Relaxed crystal structures

Mg3AsP (R-3), relaxed in r2SCAN+rVV10:
{"group": "R-3", "cell": {"a": 6.702, "c": 16.549}, "sites": [["As", "6c", 0, 0, 0.3686], ["P", "6c", 0, 0, 0.1359], ["Mg", "18f", 0.2831, 0.0088, 0.2488]]}

Ca3AsP (R-3), relaxed in r2SCAN+rVV10:
{"group": "R-3", "cell": {"a": 7.353, "c": 19.035}, "sites": [["As", "6c", 0, 0, 0.3585], ["P", "6c", 0, 0, 0.1452], ["Ca", "18f", 0.2947, 0.007, 0.2489]]}

Ca3SbAs (R-3), relaxed in r2SCAN+rVV10:
{"group": "R-3", "cell": {"a": 7.688, "c": 19.763}, "sites": [["Sb", "6c", 0, 0, 0.3639], ["As", "6c", 0, 0, 0.1466], ["Ca", "18f", 0.2976, 0.0211, 0.2474]]}

Ca3PN (R-3), relaxed in optB88-vdW:
{"group": "R-3", "cell": {"a": 6.561, "c": 18.171}, "sites": [["P", "6c", 0, 0, 0.3659], ["N", "6c", 0, 0, 0.1563], ["Ca", "18f", 0.3155, 0.0479, 0.2424]]}

Sr3AsP (R-3), relaxed in optB88-vdW:
{"group": "R-3", "cell": {"a": 7.792, "c": 20.323}, "sites": [["As", "6c", 0, 0, 0.3574], ["P", "6c", 0, 0, 0.1464], ["Sr", "18f", 0.297, 0.0069, 0.2489]]}

LuScSe3 (R-3), relaxed in optB88-vdW:
{"group": "R-3", "cell": {"a": 6.887, "c": 18.805}, "sites": [["Sc", "6c", 0, 0, 0.3436], ["Lu", "6c", 0, 0, 0.1529], ["Se", "18f", 0.3065, -0.0097, 0.2518]]}

LuYTe3 (R-3), relaxed in r2SCAN+rVV10:
{"group": "R-3", "cell": {"a": 7.562, "c": 20.765}, "sites": [["Y", "6c", 0, 0, 0.3433], ["Lu", "6c", 0, 0, 0.158], ["Te", "18f", 0.3177, 0.0042, 0.2486]]}
